Relaxed structures: Pmc21 AlGaN2(100) [wurtzite (11-20)] on P-4m2 AlGaAs2(112) [zincblende (110)]

3 cells of AlGaN2(100) on 2 of AlGaAs2(112), with [010] along [1-10]; the film is strained by +4.9% and +4.0% in the plane and −2.0% along its normal. The learned potential PET-MAD placed the film on the substrate, for up to three pairs of terminations. DFT then relaxed up to 6 Å on each side of the interface, with the rest of the substrate held and the rest of the film rigid, and the same atoms of each slab alone.

The strained slab of Pmc21 AlGaN2(100) [wurtzite (11-20)] alone (36 Al, 36 Ga and 72 N atoms), relaxed in r2SCAN+rVV10:
144
Lattice="5.6511 0 0 0 16.0131 0 0 0 30.24" pbc="T T F"
N 1.268 2.175 6.731
N 3.082 4.844 6.731
N 1.267 7.513 6.731
N 3.082 10.182 6.731
N 1.268 12.851 6.731
N 3.082 15.52 6.731
Ga 1.432 0.344 6.886
Ga 2.917 3.013 6.886
Ga 1.432 5.682 6.886
Ga 2.917 8.351 6.886
Ga 1.432 11.02 6.886
Ga 2.917 13.688 6.886
Al 4.087 0.211 8.132
Al 0.263 2.88 8.132
Al 4.087 5.548 8.132
Al 0.262 8.217 8.132
Al 4.087 10.886 8.132
Al 0.263 13.555 8.132
N 4.129 2.168 8.153
N 0.221 4.837 8.153
N 4.129 7.506 8.154
N 0.221 10.174 8.153
N 4.129 12.843 8.153
N 0.221 15.512 8.153
Ga 1.239 0.228 9.74
N 1.209 2.263 9.731
Ga 3.11 2.896 9.74
N 3.14 4.93 9.731
Ga 1.239 5.566 9.74
N 1.209 7.6 9.731
Ga 3.11 8.233 9.74
N 3.139 10.268 9.731
Ga 1.239 10.903 9.74
N 1.209 12.938 9.732
Ga 3.11 13.571 9.74
N 3.14 15.606 9.731
Al 4.07 0.225 11.26
N 4.125 2.185 11.262
Al 0.278 2.898 11.258
N 0.225 4.858 11.263
Al 4.07 5.563 11.26
N 4.125 7.523 11.262
Al 0.278 8.236 11.258
N 0.225 10.195 11.263
Al 4.07 10.9 11.259
N 4.125 12.861 11.262
Al 0.278 13.573 11.258
N 0.225 15.533 11.263
Ga 1.235 0.234 12.801
N 1.217 2.27 12.801
Ga 3.117 2.892 12.802
N 3.13 4.924 12.801
Ga 1.235 5.572 12.801
N 1.217 7.608 12.801
Ga 3.117 8.23 12.802
N 3.13 10.262 12.801
Ga 1.235 10.909 12.801
N 1.217 12.945 12.801
Ga 3.117 13.568 12.802
N 3.13 15.6 12.801
Al 4.073 0.227 14.34
N 4.131 2.185 14.341
Al 0.281 2.905 14.34
N 0.234 4.868 14.34
Al 4.073 5.564 14.34
N 4.131 7.523 14.341
Al 0.281 8.242 14.34
N 0.234 10.206 14.34
Al 4.073 10.902 14.34
N 4.131 12.861 14.341
Al 0.281 13.58 14.34
N 0.234 15.543 14.34
Ga 1.235 0.234 15.879
N 1.217 2.27 15.879
Ga 3.117 2.892 15.88
N 3.13 4.924 15.879
Ga 1.235 5.572 15.879
N 1.217 7.608 15.879
Ga 3.117 8.23 15.88
N 3.13 10.262 15.879
Ga 1.235 10.909 15.879
N 1.217 12.945 15.879
Ga 3.117 13.568 15.88
N 3.13 15.6 15.879
Al 4.073 0.227 17.418
N 4.131 2.185 17.419
Al 0.281 2.905 17.418
N 0.234 4.868 17.418
Al 4.073 5.564 17.418
N 4.131 7.523 17.419
Al 0.281 8.242 17.418
N 0.234 10.206 17.418
Al 4.073 10.902 17.418
N 4.131 12.861 17.419
Al 0.281 13.58 17.418
N 0.234 15.543 17.418
Ga 1.239 0.231 18.957
N 1.226 2.263 18.953
Ga 3.121 2.895 18.956
N 3.132 4.927 18.955
Ga 1.239 5.569 18.957
N 1.226 7.601 18.953
Ga 3.121 8.233 18.956
N 3.132 10.265 18.955
Ga 1.239 10.906 18.957
N 1.226 12.938 18.953
Ga 3.121 13.571 18.956
N 3.132 15.602 18.955
Al 4.078 0.233 20.468
N 4.122 2.197 20.494
Al 0.282 2.902 20.468
N 0.238 4.867 20.494
Al 4.078 5.57 20.468
N 4.122 7.534 20.494
Al 0.282 8.239 20.468
N 0.238 10.204 20.494
Al 4.078 10.908 20.468
N 4.122 12.872 20.494
Al 0.282 13.577 20.468
N 0.238 15.542 20.494
Ga 1.255 0.219 22.097
N 1.235 2.253 22.053
Ga 3.105 2.889 22.096
N 3.124 4.921 22.052
Ga 1.255 5.557 22.097
N 1.235 7.59 22.053
Ga 3.105 8.226 22.096
N 3.124 10.259 22.052
Ga 1.255 10.895 22.097
N 1.235 12.928 22.053
Ga 3.105 13.564 22.096
N 3.124 15.597 22.052
Al 4.282 0.343 23.317
Al 0.077 3.011 23.318
Al 4.282 5.68 23.317
Al 0.077 8.349 23.318
Al 4.282 11.018 23.317
Al 0.077 13.687 23.318
N 4.169 2.124 23.508
N 0.189 4.792 23.507
N 4.169 7.462 23.508
N 0.189 10.13 23.507
N 4.169 12.8 23.508
N 0.189 15.468 23.507

The interface (58 Al, 44 As, 58 Ga and 72 N atoms), relaxed in r2SCAN+rVV10:
232
Lattice="5.6511 0 0 0 16.0131 0 0 0 51.84" pbc="T T F"
As 4.044 1.961 6.514
As 4.072 5.956 6.523
As 4.044 9.968 6.514
As 4.072 13.963 6.523
Ga 5.232 3.949 7.199
Al 5.232 7.971 7.188
Ga 5.232 11.956 7.199
Al 5.232 15.978 7.188
Al 2.84 5.964 8.647
Al 2.84 13.971 8.647
Ga 2.84 1.949 8.672
Ga 2.84 9.955 8.672
As 1.424 3.96 8.772
As 1.417 7.957 8.758
As 1.424 11.967 8.772
As 1.417 15.963 8.758
As 4.22 1.963 10.74
As 4.205 5.951 10.72
As 4.22 9.97 10.74
As 4.205 13.958 10.72
Al 5.641 3.962 10.768
Ga 5.63 7.954 10.766
Al 5.641 11.969 10.768
Ga 5.63 15.961 10.766
Al 2.825 1.95 12.748
As 1.413 3.95 12.746
Ga 2.825 5.953 12.748
Al 2.825 9.957 12.748
As 1.413 11.956 12.746
Ga 2.825 13.96 12.748
As 1.413 7.957 12.751
As 1.413 15.964 12.751
As 4.238 1.955 14.748
As 4.238 9.962 14.748
Ga 0 3.959 14.75
As 4.238 5.963 14.752
Al 0 7.962 14.75
Ga 0 11.966 14.75
As 4.238 13.969 14.752
Al 0 15.969 14.75
As 1.413 7.968 16.75
As 1.413 15.974 16.75
Ga 2.825 1.965 16.752
As 1.413 3.969 16.754
Al 2.825 5.968 16.752
Ga 2.825 9.971 16.752
As 1.413 11.975 16.754
Al 2.825 13.975 16.752
As 4.238 1.974 18.756
Al 0 3.974 18.753
As 4.238 5.973 18.751
Ga 0 7.977 18.753
As 4.238 9.981 18.756
Al 0 11.98 18.753
As 4.238 13.98 18.751
Ga 0 15.984 18.753
Al 2.825 1.98 20.755
As 1.413 3.979 20.753
Ga 2.825 5.983 20.755
As 1.413 7.987 20.757
Al 2.825 9.986 20.755
As 1.413 11.986 20.753
Ga 2.825 13.989 20.755
As 1.413 15.993 20.757
As 4.285 1.944 22.748
Ga 5.636 3.95 22.738
As 4.236 5.962 22.7
Al 5.609 7.982 22.701
As 4.252 10.007 22.699
Ga 0.007 12.017 22.818
As 4.228 14.001 22.822
Al 0.072 15.969 22.825
Al 2.663 5.985 24.543
Ga 2.736 9.987 24.58
As 1.278 7.99 24.688
As 1.585 0.029 24.826
Ga 2.98 2.036 24.793
As 1.391 3.903 24.758
As 1.383 12.008 24.903
Al 2.96 13.971 24.952
As 4.03 5.838 26.461
As 3.908 9.871 26.642
Ga 5.346 7.825 26.686
Al 0.174 4.411 26.819
Ga 0.177 15.996 26.805
As 4.445 2.184 26.927
Al 0.387 10.811 26.861
As 4.266 14.244 26.996
N 3.075 1.922 28.398
N 1.171 4.598 28.414
N 1.058 10.203 28.493
N 1.152 15.496 28.508
Al 2.988 15.943 28.51
Al 2.822 5.642 28.565
Al 1.039 8.222 28.632
Al 1.357 2.753 28.68
Al 2.81 10.893 28.653
N 2.565 12.7 28.746
Al 0.982 13.588 28.669
N 2.636 7.412 28.837
N 0.222 2.14 30.034
Ga 3.993 2.818 30.03
N 3.867 4.808 29.987
Ga 0.087 5.524 29.99
Ga 3.761 13.46 30.048
Ga 0.117 0.121 30.065
N 0.025 7.521 30.123
Ga 3.809 8.172 30.076
N 3.831 10.205 30.097
Ga 0.041 10.866 30.06
N 5.638 12.887 30.104
N 3.885 15.513 30.098
N 2.909 2.122 31.54
N 1.11 4.785 31.54
Al 2.93 0.147 31.602
Al 1.102 2.838 31.613
Al 2.921 5.517 31.574
Al 1.044 8.145 31.616
N 1.082 10.125 31.58
Al 2.888 10.841 31.626
Al 1.023 13.482 31.627
N 1.122 15.453 31.598
N 2.845 7.45 31.681
N 2.819 12.796 31.662
Ga 0.105 0.149 33.141
N 0.134 2.189 33.119
Ga 3.884 2.839 33.133
N 3.858 4.851 33.119
Ga 0.107 5.506 33.123
Ga 0.087 10.825 33.14
Ga 3.859 13.504 33.146
N 3.862 15.549 33.145
N 0.106 7.521 33.16
Ga 3.869 8.168 33.153
N 3.849 10.198 33.151
N 0.093 12.864 33.158
Al 2.912 0.164 34.678
N 2.865 2.127 34.678
Al 1.053 2.823 34.678
N 1.111 4.782 34.679
Al 2.912 5.502 34.678
N 2.865 7.465 34.678
Al 1.053 8.161 34.678
N 1.111 10.12 34.679
Al 2.912 10.839 34.678
N 2.865 12.802 34.678
Al 1.053 13.499 34.678
N 1.111 15.457 34.679
Ga 0.097 0.151 36.218
N 0.111 2.183 36.217
Ga 3.866 2.831 36.217
N 3.848 4.867 36.217
Ga 0.097 5.489 36.218
N 0.111 7.521 36.217
Ga 3.866 8.168 36.217
N 3.848 10.204 36.217
Ga 0.097 10.827 36.218
N 0.111 12.859 36.217
Ga 3.866 13.506 36.217
N 3.848 15.542 36.217
Al 2.912 0.164 37.756
N 2.865 2.127 37.756
Al 1.053 2.823 37.756
N 1.111 4.782 37.757
Al 2.912 5.502 37.756
N 2.865 7.465 37.756
Al 1.053 8.161 37.756
N 1.111 10.12 37.757
Al 2.912 10.839 37.756
N 2.865 12.802 37.756
Al 1.053 13.499 37.756
N 1.111 15.457 37.757
Ga 0.097 0.151 39.296
N 0.111 2.183 39.295
Ga 3.866 2.831 39.295
N 3.848 4.867 39.295
Ga 0.097 5.489 39.296
N 0.111 7.521 39.295
Ga 3.866 8.168 39.295
N 3.848 10.204 39.295
Ga 0.097 10.827 39.296
N 0.111 12.859 39.295
Ga 3.866 13.506 39.295
N 3.848 15.542 39.295
Al 2.908 0.162 40.831
N 2.855 2.12 40.833
Al 1.053 2.827 40.829
N 1.105 4.785 40.835
Al 2.908 5.5 40.831
N 2.855 7.458 40.833
Al 1.053 8.165 40.829
N 1.105 10.123 40.835
Al 2.908 10.837 40.831
N 2.855 12.795 40.833
Al 1.053 13.502 40.829
N 1.105 15.461 40.835
Ga 0.088 0.156 42.345
Ga 3.87 2.825 42.345
Ga 0.088 5.494 42.345
Ga 3.87 8.163 42.345
Ga 0.088 10.831 42.345
Ga 3.87 13.501 42.345
N 0.124 2.192 42.367
N 3.836 4.863 42.367
N 0.124 7.53 42.367
N 3.836 10.201 42.367
N 0.124 12.868 42.367
N 3.836 15.538 42.367
N 2.853 2.107 43.941
N 1.104 4.774 43.942
N 2.853 7.444 43.941
N 1.104 10.112 43.942
N 2.853 12.782 43.941
N 1.104 15.45 43.942
Al 2.887 0.148 43.956
Al 1.073 2.817 43.955
Al 2.887 5.486 43.956
Al 1.073 8.155 43.955
Al 2.887 10.824 43.956
Al 1.073 13.492 43.955
Ga 5.542 0.282 45.2
Ga 4.067 2.952 45.199
Ga 5.542 5.619 45.2
Ga 4.067 8.29 45.199
Ga 5.542 10.957 45.2
Ga 4.067 13.627 45.199
N 0.066 2.112 45.361
N 3.891 4.782 45.361
N 0.066 7.45 45.361
N 3.891 10.119 45.361
N 0.066 12.787 45.361
N 3.891 15.457 45.361

The strained slab of Pmc21 AlGaN2(100) [wurtzite (11-20)] alone (36 Al, 36 Ga and 72 N atoms), relaxed in r2SCAN+rVV10:
144
Lattice="5.6511 0 0 0 16.0131 0 0 0 30.24" pbc="T T F"
N 2.806 2.057 6.725
N 1.134 4.726 6.726
N 2.806 7.394 6.726
N 1.134 10.063 6.726
N 2.806 12.732 6.726
N 1.134 15.401 6.726
Al 2.695 0.274 6.912
Al 1.245 2.943 6.913
Al 2.695 5.611 6.912
Al 1.245 8.28 6.913
Al 2.695 10.949 6.912
Al 1.245 13.618 6.913
Ga 0.072 0.15 8.142
Ga 3.868 2.819 8.141
Ga 0.072 5.488 8.142
Ga 3.868 8.157 8.141
Ga 0.072 10.826 8.142
Ga 3.868 13.495 8.141
N 0.09 2.184 8.187
N 3.85 4.853 8.187
N 0.09 7.522 8.187
N 3.85 10.191 8.187
N 0.09 12.86 8.187
N 3.85 15.529 8.187
N 2.853 2.126 9.747
N 1.087 4.794 9.748
N 2.853 7.464 9.747
N 1.087 10.132 9.748
N 2.853 12.802 9.747
N 1.087 15.47 9.748
Al 2.899 0.161 9.767
Al 1.041 2.829 9.767
Al 2.899 5.499 9.767
Al 1.041 8.167 9.767
Al 2.899 10.836 9.767
Al 1.041 13.504 9.767
Ga 0.086 0.16 11.281
N 0.094 2.191 11.286
Ga 3.852 2.833 11.279
N 3.844 4.863 11.288
Ga 0.086 5.497 11.281
N 0.094 7.528 11.286
Ga 3.853 8.17 11.279
N 3.844 10.2 11.288
Ga 0.086 10.835 11.281
N 0.094 12.866 11.286
Ga 3.852 13.508 11.279
N 3.844 15.538 11.288
Al 2.895 0.167 12.823
N 2.848 2.13 12.822
Al 1.036 2.827 12.823
N 1.094 4.785 12.824
Al 2.895 5.505 12.823
N 2.848 7.468 12.822
Al 1.036 8.164 12.823
N 1.094 10.123 12.824
Al 2.895 10.842 12.823
N 2.848 12.805 12.822
Al 1.036 13.502 12.823
N 1.094 15.461 12.824
Ga 0.08 0.155 14.362
N 0.094 2.187 14.362
Ga 3.849 2.834 14.362
N 3.831 4.87 14.362
Ga 0.08 5.492 14.362
N 0.094 7.524 14.362
Ga 3.849 8.171 14.362
N 3.831 10.207 14.362
Ga 0.08 10.83 14.362
N 0.094 12.862 14.362
Ga 3.849 13.509 14.362
N 3.831 15.545 14.362
Al 2.895 0.167 15.901
N 2.848 2.13 15.9
Al 1.036 2.827 15.901
N 1.094 4.785 15.902
Al 2.895 5.505 15.901
N 2.848 7.468 15.9
Al 1.036 8.164 15.901
N 1.094 10.123 15.902
Al 2.895 10.842 15.901
N 2.848 12.805 15.9
Al 1.036 13.502 15.901
N 1.094 15.461 15.902
Ga 0.08 0.155 17.441
N 0.094 2.187 17.44
Ga 3.849 2.834 17.44
N 3.831 4.87 17.44
Ga 0.08 5.492 17.441
N 0.094 7.524 17.44
Ga 3.849 8.171 17.44
N 3.831 10.207 17.44
Ga 0.08 10.83 17.441
N 0.094 12.862 17.44
Ga 3.849 13.509 17.44
N 3.831 15.545 17.44
Al 2.891 0.165 18.975
N 2.838 2.123 18.978
Al 1.036 2.83 18.974
N 1.088 4.788 18.98
Al 2.891 5.503 18.975
N 2.838 7.461 18.978
Al 1.036 8.168 18.974
N 1.088 10.126 18.98
Al 2.891 10.84 18.975
N 2.838 12.799 18.978
Al 1.036 13.505 18.974
N 1.088 15.464 18.98
Ga 0.071 0.159 20.49
N 0.107 2.195 20.512
Ga 3.853 2.829 20.489
N 3.819 4.866 20.512
Ga 0.071 5.497 20.49
N 0.107 7.533 20.512
Ga 3.853 8.166 20.489
N 3.819 10.204 20.512
Ga 0.071 10.834 20.49
N 0.107 12.871 20.512
Ga 3.853 13.504 20.489
N 3.819 15.541 20.512
Al 2.87 0.151 22.1
N 2.837 2.11 22.086
Al 1.056 2.82 22.1
N 1.087 4.777 22.087
Al 2.87 5.489 22.1
N 2.837 7.447 22.086
Al 1.056 8.158 22.1
N 1.087 10.115 22.087
Al 2.87 10.827 22.1
N 2.837 12.785 22.086
Al 1.056 13.495 22.1
N 1.087 15.453 22.087
Ga 5.525 0.285 23.344
Ga 4.05 2.955 23.344
Ga 5.525 5.623 23.344
Ga 4.05 8.293 23.344
Ga 5.525 10.96 23.344
Ga 4.05 13.63 23.344
N 0.049 2.115 23.506
N 3.874 4.785 23.506
N 0.049 7.453 23.506
N 3.874 10.123 23.506
N 0.049 12.791 23.506
N 3.874 15.46 23.506
